Relaxed structures from a DFT study of NH3 adsorbed on fluorinated wurtzite ZnO(10-10), with 11.9 F per nm²

They can include metastable forms and reference structures, such as a clean host or a free molecule. Learned potentials proposed many of the starting structures, and made any amorphous part.

A slab (F32H3NO48Zn64), relaxed in r2SCAN+rVV10 with the first 72 atoms held:
148
Lattice="12.9027 0 0 0 10.3924 0 0 0 30" pbc="T T F"
F 0.228 5.084 5
F 6.679 5.086 5.002
F 0.231 10.291 5
F 6.679 10.28 5.001
F 3.348 4.795 5.56
F 9.8 4.792 5.567
F 3.35 9.99 5.565
F 9.803 9.985 5.575
Zn 5.143 0.086 6.165
Zn 11.598 0.092 6.163
Zn 5.142 5.278 6.165
Zn 11.596 5.282 6.166
Zn 1.609 5.006 6.352
Zn 8.059 5.004 6.354
Zn 1.609 10.204 6.354
Zn 8.057 10.197 6.355
O 4.894 1.881 6.752
O 11.345 1.885 6.753
O 4.891 7.072 6.755
O 11.343 7.074 6.755
F 1.657 1.815 6.924
F 8.106 1.809 6.923
F 1.655 7.01 6.924
F 8.105 7.008 6.924
Zn 6.365 2.623 7.646
Zn 12.816 2.628 7.646
O 0.067 4.546 7.565
O 6.515 4.541 7.564
Zn 6.362 7.818 7.645
Zn 12.815 7.821 7.645
O 0.065 9.74 7.562
O 6.511 9.736 7.564
Zn 3.394 2.386 7.68
Zn 9.843 2.387 7.68
Zn 3.392 7.582 7.68
Zn 9.842 7.583 7.68
F 2.96 4.326 7.984
F 9.396 4.321 7.989
F 2.952 9.521 7.987
F 9.393 9.515 7.994
Zn 0.012 5.168 9.414
Zn 6.463 5.165 9.413
Zn 0.011 10.362 9.412
Zn 6.462 10.361 9.413
O 0.015 1.943 9.505
O 6.466 1.941 9.506
O 0.015 7.141 9.506
O 6.466 7.138 9.506
O 3.229 1.921 9.574
O 9.68 1.92 9.573
O 3.228 7.118 9.574
O 9.68 7.115 9.574
Zn 3.212 5.186 9.766
Zn 9.664 5.185 9.766
Zn 3.213 10.382 9.767
Zn 9.664 10.382 9.767
Zn 1.595 2.583 10.441
Zn 4.875 2.57 10.447
Zn 8.046 2.583 10.441
Zn 11.327 2.569 10.447
Zn 1.595 7.781 10.441
Zn 4.876 7.765 10.447
Zn 8.047 7.78 10.441
Zn 11.326 7.766 10.447
O 1.552 4.545 10.519
O 4.884 4.542 10.481
O 8.002 4.544 10.52
O 11.336 4.541 10.481
O 1.551 9.742 10.519
O 4.884 9.737 10.481
O 8.002 9.741 10.52
O 11.336 9.738 10.481
O 4.919 1.949 12.311
O 1.616 1.958 12.297
O 8.031 1.982 12.328
Zn 4.881 5.188 12.34
Zn 11.335 5.152 12.344
O 1.578 7.135 12.297
O 11.33 7.129 12.344
O 4.891 7.159 12.334
O 8.007 7.152 12.313
Zn 11.344 10.389 12.346
Zn 1.561 0 12.382
Zn 7.994 0.017 12.373
O 11.342 1.973 12.364
Zn 1.553 5.175 12.373
Zn 8.007 5.185 12.374
Zn 4.884 10.37 12.356
Zn 9.666 7.851 13.017
Zn 3.256 2.59 13.08
Zn 3.219 7.805 13.072
Zn 9.675 2.547 13.169
O 3.217 4.539 13.211
O 9.675 4.515 13.249
O 3.217 9.745 13.238
O 9.668 9.782 13.21
O 12.886 4.482 13.327
O 6.438 4.565 13.332
O 6.449 9.755 13.346
O 12.893 9.759 13.316
Zn 0.061 2.499 13.428
Zn 6.459 2.589 13.399
Zn 0.032 7.813 13.354
Zn 6.46 7.785 13.413
F 9.361 7.125 14.849
F 3.516 1.816 14.878
F 3.178 6.989 14.875
F 9.439 1.722 15.002
Zn 9.757 5.147 15.049
O 0.415 1.756 15.149
Zn 3.366 5.002 15.096
Zn 12.845 5.25 15.092
O 0.23 7.154 15.149
Zn 9.834 10.13 15.142
Zn 3.329 10.218 15.135
Zn 6.326 0.059 15.202
O 6.519 1.979 15.24
Zn 6.257 5.263 15.177
O 6.438 7.178 15.266
Zn 12.756 10.349 15.261
F 1.621 4.502 15.896
F 8.056 4.575 15.859
F 8.077 9.635 15.931
O 11.311 9.373 15.955
F 1.66 9.582 15.983
O 4.824 4.48 16.083
O 4.84 9.727 16.089
O 11.249 5.315 16.154
Zn 11.451 7.499 16.431
Zn 4.951 2.63 16.541
Zn 7.934 2.578 16.472
Zn 1.547 7.594 16.503
Zn 7.928 7.646 16.5
Zn 1.386 2.532 16.554
Zn 5.014 7.911 16.622
F 3.108 2.322 17.32
F 9.585 2.956 17.413
F 9.603 7.324 17.383
F 3.244 7.44 17.352
Zn 11.165 4.073 17.648
F 12.828 3.115 17.738
F 6.485 2.501 17.776
F 0.04 7.318 17.778
F 6.526 7.705 17.844
H 10.265 6.051 18.912
N 11.041 5.425 19.134
H 11.884 6.001 19.072
H 10.938 5.104 20.09

A slab (F32H3NO48Zn64), relaxed in r2SCAN+rVV10 with the first 72 atoms held:
148
Lattice="12.9027 0 0 0 10.3924 0 0 0 30" pbc="T T F"
F 0.228 5.084 5
F 6.679 5.086 5.002
F 0.231 10.291 5
F 6.679 10.28 5.001
F 3.348 4.795 5.56
F 9.8 4.792 5.567
F 3.35 9.99 5.565
F 9.803 9.985 5.575
Zn 5.143 0.086 6.165
Zn 11.598 0.092 6.163
Zn 5.142 5.278 6.165
Zn 11.596 5.282 6.166
Zn 1.609 5.006 6.352
Zn 8.059 5.004 6.354
Zn 1.609 10.204 6.354
Zn 8.057 10.197 6.355
O 4.894 1.881 6.752
O 11.345 1.885 6.753
O 4.891 7.072 6.755
O 11.343 7.074 6.755
F 1.657 1.815 6.924
F 8.106 1.809 6.923
F 1.655 7.01 6.924
F 8.105 7.008 6.924
Zn 6.365 2.623 7.646
Zn 12.816 2.628 7.646
O 0.067 4.546 7.565
O 6.515 4.541 7.564
Zn 6.362 7.818 7.645
Zn 12.815 7.821 7.645
O 0.065 9.74 7.562
O 6.511 9.736 7.564
Zn 3.394 2.386 7.68
Zn 9.843 2.387 7.68
Zn 3.392 7.582 7.68
Zn 9.842 7.583 7.68
F 2.96 4.326 7.984
F 9.396 4.321 7.989
F 2.952 9.521 7.987
F 9.393 9.515 7.994
Zn 0.012 5.168 9.414
Zn 6.463 5.165 9.413
Zn 0.011 10.362 9.412
Zn 6.462 10.361 9.413
O 0.015 1.943 9.505
O 6.466 1.941 9.506
O 0.015 7.141 9.506
O 6.466 7.138 9.506
O 3.229 1.921 9.574
O 9.68 1.92 9.573
O 3.228 7.118 9.574
O 9.68 7.115 9.574
Zn 3.212 5.186 9.766
Zn 9.664 5.185 9.766
Zn 3.213 10.382 9.767
Zn 9.664 10.382 9.767
Zn 1.595 2.583 10.441
Zn 4.875 2.57 10.447
Zn 8.046 2.583 10.441
Zn 11.327 2.569 10.447
Zn 1.595 7.781 10.441
Zn 4.876 7.765 10.447
Zn 8.047 7.78 10.441
Zn 11.326 7.766 10.447
O 1.552 4.545 10.519
O 4.884 4.542 10.481
O 8.002 4.544 10.52
O 11.336 4.541 10.481
O 1.551 9.742 10.519
O 4.884 9.737 10.481
O 8.002 9.741 10.52
O 11.336 9.738 10.481
O 4.919 1.949 12.311
O 1.616 1.959 12.297
O 8.031 1.982 12.328
Zn 4.881 5.188 12.34
Zn 11.335 5.152 12.344
O 1.578 7.135 12.297
O 11.33 7.13 12.344
O 4.891 7.159 12.334
O 8.007 7.152 12.313
Zn 11.344 10.389 12.346
Zn 1.561 0.001 12.382
Zn 7.994 0.017 12.373
O 11.342 1.973 12.364
Zn 1.553 5.175 12.373
Zn 8.007 5.185 12.374
Zn 4.884 10.37 12.356
Zn 9.667 7.852 13.017
Zn 3.256 2.59 13.08
Zn 3.219 7.804 13.072
Zn 9.676 2.547 13.169
O 3.217 4.539 13.212
O 9.675 4.516 13.249
O 3.217 9.745 13.238
O 9.668 9.782 13.211
O 12.886 4.482 13.327
O 6.439 4.564 13.332
O 6.449 9.755 13.346
O 12.893 9.759 13.316
Zn 0.061 2.5 13.428
Zn 6.459 2.589 13.399
Zn 0.033 7.813 13.355
Zn 6.46 7.785 13.413
F 9.361 7.125 14.849
F 3.517 1.816 14.878
F 3.179 6.989 14.875
F 9.439 1.722 15.003
Zn 9.758 5.146 15.049
O 0.415 1.756 15.149
Zn 3.367 5.003 15.096
Zn 12.845 5.249 15.092
O 0.231 7.154 15.149
Zn 9.834 10.13 15.142
Zn 3.329 10.218 15.135
Zn 6.326 0.06 15.202
O 6.52 1.979 15.24
Zn 6.258 5.263 15.177
O 6.438 7.177 15.266
Zn 12.756 10.35 15.261
F 1.621 4.502 15.896
F 8.056 4.575 15.86
F 8.077 9.635 15.931
O 11.312 9.373 15.955
F 1.66 9.582 15.983
O 4.824 4.48 16.084
O 4.84 9.727 16.09
O 11.249 5.315 16.154
Zn 11.451 7.499 16.43
Zn 4.951 2.63 16.541
Zn 7.934 2.578 16.473
Zn 1.547 7.594 16.503
Zn 7.928 7.647 16.5
Zn 1.386 2.532 16.554
Zn 5.014 7.91 16.622
F 3.108 2.322 17.32
F 9.585 2.956 17.413
F 9.603 7.325 17.383
F 3.244 7.439 17.352
Zn 11.165 4.073 17.648
F 12.828 3.115 17.739
F 6.485 2.501 17.776
F 0.04 7.319 17.778
F 6.526 7.705 17.844
H 10.266 6.055 18.903
N 11.038 5.428 19.132
H 11.883 6.001 19.074
H 10.927 5.11 20.087
